Relaxed structures from a DFT study of pyridine adsorbed on amorphous SiO2 with 4.1 OH per nm²

They can include metastable forms and reference structures, such as a clean host or a free molecule. Learned potentials proposed many of the starting structures, and made any amorphous part.

A slab (C5H17NO60Si29), relaxed in r2SCAN+rVV10 with the first 34 atoms held:
112
Lattice="12.0481 0 0 -0.1842 12.0409 0 0 0 30" pbc="T T F"
H 6.495 8.504 6
H 1.397 2.37 6.221
H 5.891 4.253 6.189
H 11.44 11.547 6.236
O 0.269 11.59 6.618
O 0.771 2.226 6.933
O 8.161 3.645 7.092
H 10.634 4.226 7.212
Si 6.606 3.958 7.436
Si 6.571 8.685 7.449
Si 0.771 0.764 7.654
O 7.192 10.182 7.744
H 2.94 4.14 7.884
Si 9.444 3.98 8.027
O 5.941 2.668 8.148
O 7.549 7.546 8.092
O 5.076 8.57 8.086
O 2.237 0.405 8.21
O 6.488 5.182 8.481
O 9.145 0.083 8.704
O 11.695 0.874 8.784
O 9.067 5.368 8.81
O 3.884 10.753 8.875
O 9.703 2.679 8.951
Si 7.654 6.183 8.968
Si 7.948 10.878 9
Si 3.326 0.06 9.346
Si 10.2 1.178 9.301
Si 4.285 9.267 9.312
O 8.806 9.659 9.647
O 2.968 8.441 9.835
O 6.863 11.426 10.101
O 5.329 9.28 10.562
O 2.308 11.819 10.685
Si 3.013 4.294 9.331
O 3.015 5.89 9.463
O 4.472 1.163 9.662
Si 5.365 2.515 9.668
O 4.382 3.744 9.989
O 1.805 3.59 10.156
O 7.314 6.419 10.534
Si 2.852 7.02 10.574
O 6.534 2.626 10.803
O 10.352 1.093 10.902
Si 9.194 9.467 11.214
O 1.411 6.791 11.279
O 10.684 9.986 11.486
O 11.732 3.266 11.566
O 4.135 7.032 11.58
Si 1.3 3.314 11.673
O 8.996 7.954 11.712
Si 7.109 11.49 11.705
O 9.05 3.177 11.786
Si 10.456 2.352 11.925
Si 4.963 8.403 11.913
O 7.97 0.862 12.028
Si 7.613 2.435 12.001
Si 7.652 7.077 11.965
Si 2.005 0.284 12.136
O 8.179 10.359 12.105
O 1.954 1.917 12.223
O 0.326 11.791 12.354
O 6.408 7.998 12.495
O 1.691 4.577 12.642
Si 1.172 6.126 12.746
O 5.869 11.339 12.736
Si 11.439 10.563 12.79
O 3.977 9.266 12.854
O 7.929 6.033 13.159
O 11.704 6.176 13.321
O 0.265 9.317 13.326
O 2.749 11.624 13.274
O 10.723 1.802 13.415
O 7.122 2.754 13.51
O 1.971 7.166 13.722
O 10.382 11.198 13.865
Si 3.361 10.276 13.958
Si 1.17 8.449 14.36
Si 5.942 11.29 14.388
Si 10.292 0.654 14.469
H 7.991 10.387 14.528
Si 8.253 6.432 14.717
O 9.686 7.213 14.715
O 8.735 0.919 14.793
Si 11.176 6.605 14.829
Si 7.391 1.851 14.857
O 2.284 9.49 14.887
O 7.103 10.262 14.881
O 4.552 10.707 14.942
O 6.215 0.747 14.966
H 0.975 2.318 15.187
H 6.988 8.253 15.161
H 3.344 1.538 15.3
O 7.093 7.318 15.387
O 0.133 7.773 15.406
C 3.077 2.535 15.627
C 1.761 2.964 15.561
O 8.441 5.077 15.6
O 11.197 0.749 15.807
O 11.118 5.318 15.795
H -0.045 4.774 15.886
H 9.382 4.945 15.853
H 7.667 3.702 16.028
N 1.384 4.182 15.964
C 4.039 3.407 16.119
O 7.358 2.776 16.16
H 5.074 3.1 16.201
C 2.314 5.024 16.427
H 10.907 1.328 16.514
C 3.652 4.68 16.517
H 1.957 6.002 16.734
H 4.374 5.394 16.892

A slab (C5H17NO60Si29), relaxed in r2SCAN+rVV10 with the first 34 atoms held:
112
Lattice="12.0481 0 0 -0.1842 12.0409 0 0 0 30" pbc="T T F"
H 6.495 8.504 6
H 1.397 2.37 6.221
H 5.891 4.253 6.189
H 11.44 11.547 6.236
O 0.269 11.59 6.618
O 0.771 2.226 6.933
O 8.161 3.645 7.092
H 10.634 4.226 7.212
Si 6.606 3.958 7.436
Si 6.571 8.685 7.449
Si 0.771 0.764 7.654
O 7.192 10.182 7.744
H 2.94 4.14 7.884
Si 9.444 3.98 8.027
O 5.941 2.668 8.148
O 7.549 7.546 8.092
O 5.076 8.57 8.086
O 2.237 0.405 8.21
O 6.488 5.182 8.481
O 9.145 0.083 8.704
O 11.695 0.874 8.784
O 9.067 5.368 8.81
O 3.884 10.753 8.875
O 9.703 2.679 8.951
Si 7.654 6.183 8.968
Si 7.948 10.878 9
Si 3.326 0.06 9.346
Si 10.2 1.178 9.301
Si 4.285 9.267 9.312
O 8.806 9.659 9.647
O 2.968 8.441 9.835
O 6.863 11.426 10.101
O 5.329 9.28 10.562
O 2.308 11.819 10.685
Si 3.014 4.295 9.331
O 3.016 5.891 9.462
O 4.472 1.163 9.662
Si 5.366 2.515 9.668
O 4.382 3.745 9.989
O 1.805 3.593 10.157
O 7.314 6.42 10.534
Si 2.852 7.02 10.574
O 6.534 2.625 10.804
O 10.351 1.092 10.902
Si 9.194 9.467 11.214
O 1.41 6.789 11.277
O 10.683 9.988 11.485
O 11.732 3.266 11.564
O 4.135 7.032 11.581
Si 1.3 3.315 11.673
O 8.995 7.955 11.712
Si 7.109 11.49 11.705
O 9.05 3.176 11.787
Si 10.456 2.351 11.924
Si 4.962 8.403 11.913
O 7.97 0.862 12.029
Si 7.613 2.434 12.001
Si 7.651 7.077 11.965
Si 2.006 0.285 12.136
O 8.178 10.358 12.105
O 1.955 1.919 12.223
O 0.327 11.792 12.353
O 6.407 7.998 12.495
O 1.689 4.578 12.643
Si 1.17 6.127 12.745
O 5.868 11.338 12.735
Si 11.439 10.565 12.788
O 3.976 9.267 12.853
O 7.928 6.032 13.159
O 11.703 6.178 13.322
O 0.265 9.318 13.323
O 2.75 11.627 13.274
O 10.725 1.801 13.414
O 7.122 2.753 13.512
O 1.97 7.169 13.72
O 10.384 11.199 13.865
Si 3.361 10.277 13.958
Si 1.169 8.452 14.358
Si 5.943 11.288 14.387
Si 10.294 0.655 14.469
H 7.988 10.373 14.508
Si 8.254 6.428 14.717
O 9.684 7.214 14.715
O 8.738 0.92 14.795
Si 11.175 6.607 14.83
Si 7.393 1.849 14.858
O 2.282 9.492 14.886
O 7.104 10.259 14.877
O 4.553 10.706 14.943
O 6.217 0.745 14.965
H 3.375 1.6 15.241
H 0.982 2.318 15.236
H 6.981 8.242 15.164
O 7.09 7.307 15.39
O 0.131 7.777 15.405
C 3.098 2.595 15.569
C 1.77 2.988 15.564
O 8.447 5.07 15.596
O 11.2 0.756 15.807
O 11.117 5.322 15.799
H -0.043 4.779 15.9
H 9.388 4.944 15.851
H 5.105 3.219 16.037
C 4.059 3.498 16.002
H 7.673 3.697 16.031
N 1.382 4.202 15.971
O 7.356 2.774 16.161
C 3.66 4.766 16.406
C 2.311 5.072 16.38
H 10.887 1.306 16.527
H 4.381 5.502 16.736
H 1.944 6.044 16.695

A slab (C5H17NO60Si29), relaxed in r2SCAN+rVV10 with the first 34 atoms held:
112
Lattice="12.0481 0 0 -0.1842 12.0409 0 0 0 30" pbc="T T F"
H 6.495 8.504 6
H 1.397 2.37 6.221
H 5.891 4.253 6.189
H 11.44 11.547 6.236
O 0.269 11.59 6.618
O 0.771 2.226 6.933
O 8.161 3.645 7.092
H 10.634 4.226 7.212
Si 6.606 3.958 7.436
Si 6.571 8.685 7.449
Si 0.771 0.764 7.654
O 7.192 10.182 7.744
H 2.94 4.14 7.884
Si 9.444 3.98 8.027
O 5.941 2.668 8.148
O 7.549 7.546 8.092
O 5.076 8.57 8.086
O 2.237 0.405 8.21
O 6.488 5.182 8.481
O 9.145 0.083 8.704
O 11.695 0.874 8.784
O 9.067 5.368 8.81
O 3.884 10.753 8.875
O 9.703 2.679 8.951
Si 7.654 6.183 8.968
Si 7.948 10.878 9
Si 3.326 0.06 9.346
Si 10.2 1.178 9.301
Si 4.285 9.267 9.312
O 8.806 9.659 9.647
O 2.968 8.441 9.835
O 6.863 11.426 10.101
O 5.329 9.28 10.562
O 2.308 11.819 10.685
Si 3.016 4.296 9.331
O 3.017 5.891 9.463
O 4.472 1.164 9.662
Si 5.367 2.515 9.669
O 4.385 3.746 9.989
O 1.808 3.594 10.157
O 7.314 6.42 10.534
Si 2.852 7.021 10.575
O 6.533 2.624 10.807
O 10.356 1.096 10.902
Si 9.193 9.465 11.213
O 1.411 6.791 11.281
O 10.683 9.988 11.481
O 11.733 3.275 11.56
O 4.135 7.033 11.581
Si 1.301 3.318 11.673
O 8.997 7.953 11.712
Si 7.11 11.491 11.705
O 9.05 3.178 11.786
Si 10.459 2.358 11.92
Si 4.964 8.403 11.913
O 7.978 0.86 12.019
Si 7.616 2.431 12.002
Si 7.653 7.074 11.966
Si 2.004 0.287 12.135
O 8.176 10.355 12.105
O 1.952 1.92 12.222
O 0.324 11.795 12.354
O 6.409 7.995 12.496
O 1.691 4.58 12.645
Si 1.172 6.128 12.749
O 5.872 11.344 12.737
Si 11.438 10.565 12.784
O 3.979 9.268 12.854
O 7.933 6.028 13.157
O 11.707 6.183 13.328
O 0.27 9.321 13.315
O 2.749 11.628 13.272
O 10.735 1.809 13.409
O 7.131 2.739 13.516
O 1.973 7.171 13.722
O 10.375 11.191 13.861
Si 3.363 10.281 13.955
Si 1.171 8.456 14.353
Si 5.946 11.285 14.388
Si 10.303 0.662 14.454
H 7.976 10.348 14.466
Si 8.262 6.414 14.717
O 9.686 7.215 14.715
O 8.742 0.888 14.78
Si 11.179 6.614 14.836
Si 7.407 1.835 14.863
O 2.282 9.499 14.884
O 7.105 10.248 14.869
O 4.553 10.708 14.943
O 6.225 0.736 14.978
H 6.977 8.218 15.164
H 3.336 1.598 15.319
H 0.96 2.383 15.308
O 7.094 7.285 15.396
O 0.13 7.794 15.404
C 3.086 2.605 15.631
C 1.769 3.035 15.617
O 8.469 5.055 15.588
O 11.241 0.894 15.754
H 9.409 4.932 15.849
O 11.132 5.341 15.815
H -0.015 4.819 15.932
H 7.703 3.678 16.037
N 1.416 4.266 16.001
H 5.109 3.178 16.097
C 4.072 3.487 16.053
O 7.375 2.759 16.164
C 3.708 4.771 16.436
C 2.368 5.117 16.398
H 11.081 0.382 16.548
H 2.028 6.104 16.694
H 4.449 5.492 16.758

A slab (C5H17NO60Si29), relaxed in r2SCAN+rVV10 with the first 34 atoms held:
112
Lattice="12.0481 0 0 -0.1842 12.0409 0 0 0 30" pbc="T T F"
H 6.495 8.504 6
H 1.397 2.37 6.221
H 5.891 4.253 6.189
H 11.44 11.547 6.236
O 0.269 11.59 6.618
O 0.771 2.226 6.933
O 8.161 3.645 7.092
H 10.634 4.226 7.212
Si 6.606 3.958 7.436
Si 6.571 8.685 7.449
Si 0.771 0.764 7.654
O 7.192 10.182 7.744
H 2.94 4.14 7.884
Si 9.444 3.98 8.027
O 5.941 2.668 8.148
O 7.549 7.546 8.092
O 5.076 8.57 8.086
O 2.237 0.405 8.21
O 6.488 5.182 8.481
O 9.145 0.083 8.704
O 11.695 0.874 8.784
O 9.067 5.368 8.81
O 3.884 10.753 8.875
O 9.703 2.679 8.951
Si 7.654 6.183 8.968
Si 7.948 10.878 9
Si 3.326 0.06 9.346
Si 10.2 1.178 9.301
Si 4.285 9.267 9.312
O 8.806 9.659 9.647
O 2.968 8.441 9.835
O 6.863 11.426 10.101
O 5.329 9.28 10.562
O 2.308 11.819 10.685
Si 3.014 4.3 9.326
O 3.035 5.897 9.446
O 4.474 1.161 9.659
Si 5.363 2.514 9.669
O 4.376 3.741 9.992
O 1.791 3.619 10.141
O 7.323 6.42 10.537
Si 2.858 7.017 10.563
O 6.521 2.625 10.814
O 10.346 1.098 10.903
Si 9.196 9.476 11.216
O 1.409 6.78 11.255
O 11.718 3.286 11.537
O 10.677 10.008 11.506
O 4.136 7.026 11.576
Si 1.287 3.317 11.654
O 9.002 7.963 11.718
Si 7.103 11.49 11.705
O 9.033 3.183 11.778
Si 10.447 2.37 11.911
Si 4.959 8.401 11.91
O 7.96 0.862 12.037
Si 7.603 2.433 12.012
Si 7.657 7.084 11.965
Si 2.011 0.288 12.141
O 8.175 10.361 12.105
O 1.945 1.919 12.17
O 0.336 11.788 12.379
O 6.405 7.994 12.492
O 1.678 4.575 12.633
Si 1.176 6.125 12.724
O 5.862 11.32 12.727
Si 11.425 10.584 12.818
O 3.966 9.253 12.85
O 7.942 6.048 13.169
O 11.707 6.159 13.317
O 2.775 11.623 13.256
O 10.723 1.845 13.405
O 0.215 9.317 13.37
O 7.117 2.755 13.524
O 1.962 7.184 13.689
H 4.254 2.326 13.905
O 10.373 11.232 13.896
Si 3.368 10.28 13.953
H 5.192 4.589 14.284
Si 1.169 8.453 14.358
Si 5.954 11.266 14.379
Si 10.312 0.715 14.476
H 8.011 10.392 14.473
C 3.753 3.019 14.575
Si 8.244 6.448 14.73
O 8.752 0.949 14.807
C 4.28 4.289 14.787
Si 11.201 6.593 14.817
O 9.707 7.177 14.766
Si 7.383 1.847 14.879
O 2.28 9.496 14.877
O 7.135 10.247 14.852
O 4.574 10.665 14.938
O 6.235 0.715 14.953
H 7.021 8.313 15.138
N 2.638 2.571 15.151
O 7.103 7.374 15.369
O 0.158 7.739 15.416
C 3.614 5.146 15.648
O 8.356 5.092 15.622
H 11.861 4.644 15.746
O 11.253 0.98 15.764
O 11.135 5.277 15.78
H 3.995 6.142 15.84
H 9.268 4.891 15.89
C 2.011 3.403 15.987
H 7.531 3.692 16.081
O 7.293 2.751 16.188
C 2.452 4.693 16.265
H 11.312 0.316 16.452
H 1.122 2.998 16.468
H 1.91 5.321 16.964

A slab (C5H17NO60Si29), relaxed in r2SCAN+rVV10 with the first 34 atoms held:
112
Lattice="12.0481 0 0 -0.1842 12.0409 0 0 0 30" pbc="T T F"
H 6.495 8.504 6
H 1.397 2.37 6.221
H 5.891 4.253 6.189
H 11.44 11.547 6.236
O 0.269 11.59 6.618
O 0.771 2.226 6.933
O 8.161 3.645 7.092
H 10.634 4.226 7.212
Si 6.606 3.958 7.436
Si 6.571 8.685 7.449
Si 0.771 0.764 7.654
O 7.192 10.182 7.744
H 2.94 4.14 7.884
Si 9.444 3.98 8.027
O 5.941 2.668 8.148
O 7.549 7.546 8.092
O 5.076 8.57 8.086
O 2.237 0.405 8.21
O 6.488 5.182 8.481
O 9.145 0.083 8.704
O 11.695 0.874 8.784
O 9.067 5.368 8.81
O 3.884 10.753 8.875
O 9.703 2.679 8.951
Si 7.654 6.183 8.968
Si 7.948 10.878 9
Si 3.326 0.06 9.346
Si 10.2 1.178 9.301
Si 4.285 9.267 9.312
O 8.806 9.659 9.647
O 2.968 8.441 9.835
O 6.863 11.426 10.101
O 5.329 9.28 10.562
O 2.308 11.819 10.685
Si 3.017 4.296 9.331
O 3.018 5.892 9.462
O 4.472 1.164 9.662
Si 5.367 2.515 9.67
O 4.385 3.746 9.989
O 1.808 3.595 10.156
O 7.314 6.421 10.533
Si 2.851 7.021 10.575
O 6.532 2.623 10.81
O 10.355 1.096 10.902
Si 9.193 9.466 11.214
O 1.407 6.789 11.277
O 10.68 9.993 11.482
O 11.733 3.276 11.557
O 4.132 7.033 11.583
Si 1.301 3.319 11.673
O 8.996 7.954 11.713
Si 7.109 11.49 11.705
O 9.049 3.177 11.786
Si 10.459 2.359 11.919
Si 4.962 8.403 11.913
O 7.976 0.859 12.025
Si 7.615 2.43 12.006
Si 7.652 7.075 11.966
Si 2.005 0.289 12.135
O 8.174 10.355 12.106
O 1.954 1.921 12.22
O 0.325 11.797 12.353
O 6.406 7.994 12.497
O 1.691 4.582 12.643
Si 1.17 6.13 12.747
O 5.868 11.34 12.733
Si 11.435 10.571 12.786
O 3.976 9.269 12.852
O 7.931 6.027 13.156
O 11.707 6.175 13.334
O 0.263 9.325 13.317
O 2.751 11.631 13.272
O 10.736 1.811 13.407
O 7.132 2.74 13.521
O 1.969 7.18 13.714
O 10.376 11.201 13.863
Si 3.362 10.282 13.956
Si 1.167 8.46 14.352
H 7.974 10.338 14.447
Si 5.947 11.281 14.385
Si 10.305 0.67 14.459
Si 8.261 6.41 14.716
O 9.685 7.21 14.716
O 8.746 0.896 14.792
Si 11.178 6.611 14.841
Si 7.406 1.834 14.869
O 2.28 9.5 14.883
O 7.109 10.247 14.864
O 4.555 10.703 14.942
O 6.226 0.733 14.971
H 3.419 1.734 15.094
H 6.976 8.213 15.166
H 1.011 2.346 15.392
C 3.14 2.727 15.425
O 7.09 7.28 15.394
O 0.129 7.794 15.403
C 1.804 3.059 15.587
H 5.156 3.463 15.581
O 8.464 5.049 15.584
C 4.104 3.69 15.689
O 11.245 0.902 15.758
O 11.125 5.342 15.827
H 9.403 4.929 15.853
N 1.415 4.27 16.003
H -0.034 4.811 15.96
H 7.694 3.673 16.051
C 3.703 4.948 16.118
O 7.36 2.756 16.17
C 2.348 5.191 16.267
H 4.425 5.727 16.329
H 11.003 0.496 16.591
H 1.98 6.155 16.603

A slab (C5H17NO60Si29), relaxed in r2SCAN+rVV10 with the first 34 atoms held:
112
Lattice="12.0481 0 0 -0.1842 12.0409 0 0 0 30" pbc="T T F"
H 6.495 8.504 6
H 1.397 2.37 6.221
H 5.891 4.253 6.189
H 11.44 11.547 6.236
O 0.269 11.59 6.618
O 0.771 2.226 6.933
O 8.161 3.645 7.092
H 10.634 4.226 7.212
Si 6.606 3.958 7.436
Si 6.571 8.685 7.449
Si 0.771 0.764 7.654
O 7.192 10.182 7.744
H 2.94 4.14 7.884
Si 9.444 3.98 8.027
O 5.941 2.668 8.148
O 7.549 7.546 8.092
O 5.076 8.57 8.086
O 2.237 0.405 8.21
O 6.488 5.182 8.481
O 9.145 0.083 8.704
O 11.695 0.874 8.784
O 9.067 5.368 8.81
O 3.884 10.753 8.875
O 9.703 2.679 8.951
Si 7.654 6.183 8.968
Si 7.948 10.878 9
Si 3.326 0.06 9.346
Si 10.2 1.178 9.301
Si 4.285 9.267 9.312
O 8.806 9.659 9.647
O 2.968 8.441 9.835
O 6.863 11.426 10.101
O 5.329 9.28 10.562
O 2.308 11.819 10.685
Si 3.002 4.307 9.313
O 2.988 5.896 9.511
O 4.468 1.164 9.659
Si 5.343 2.525 9.658
O 1.777 3.5 9.995
O 4.367 3.756 9.986
O 7.345 6.431 10.545
Si 2.853 7.029 10.634
O 6.51 2.63 10.79
O 10.329 1.104 10.908
Si 9.201 9.508 11.218
O 11.694 3.312 11.401
Si 1.265 3.307 11.519
O 1.528 6.734 11.483
O 10.668 10.072 11.529
O 4.175 7.063 11.61
O 9.014 3.228 11.713
O 9.025 7.995 11.72
Si 7.11 11.53 11.701
Si 10.434 2.432 11.849
Si 4.987 8.44 11.932
Si 7.594 2.478 11.978
Si 7.687 7.109 11.967
Si 2.013 0.31 12.125
O 7.958 0.904 12.056
O 1.893 1.925 12.136
O 8.167 10.387 12.101
O 0.358 11.794 12.443
O 1.745 4.504 12.453
O 6.437 8.015 12.508
O 5.87 11.384 12.73
O 4.038 9.313 12.909
Si 11.342 10.681 12.867
Si 1.521 6.061 13.038
O 8.024 6.098 13.183
O 2.848 11.73 13.228
O 10.729 1.991 13.371
O 7.104 2.862 13.474
O -0.004 9.442 13.603
O 1.979 7.561 13.655
O 0.032 5.925 13.754
O 10.248 11.409 13.85
Si 3.404 10.385 13.956
Si 1.135 8.66 14.441
H 8.056 10.554 14.449
Si 5.977 11.375 14.377
Si 10.289 0.887 14.452
N 2.702 5.339 14.514
H 4.038 6.903 14.465
H 1.472 3.689 14.679
Si 8.428 6.511 14.71
O 9.922 7.152 14.729
O 6.236 0.836 14.936
O 8.764 1.19 14.867
Si 7.347 2.004 14.853
C 3.825 5.949 14.925
O 2.234 9.759 14.895
O 7.196 10.403 14.862
O 4.607 10.77 14.957
C 2.371 4.155 15.062
Si 11.406 6.614 15.058
H 7.229 8.422 15.099
O 7.346 7.501 15.378
O 8.478 5.165 15.636
O 0.295 7.846 15.585
O 11.302 1.089 15.706
C 4.661 5.39 15.876
C 3.141 3.554 16.036
H 7.561 3.839 16.028
O 7.164 2.948 16.134
H 9.343 5.045 16.064
O 11.176 5.505 16.246
H 5.566 5.917 16.15
H 11.286 0.435 16.407
H 2.833 2.6 16.442
C 4.316 4.173 16.445
H 11.898 4.919 16.478
H 4.963 3.704 17.174
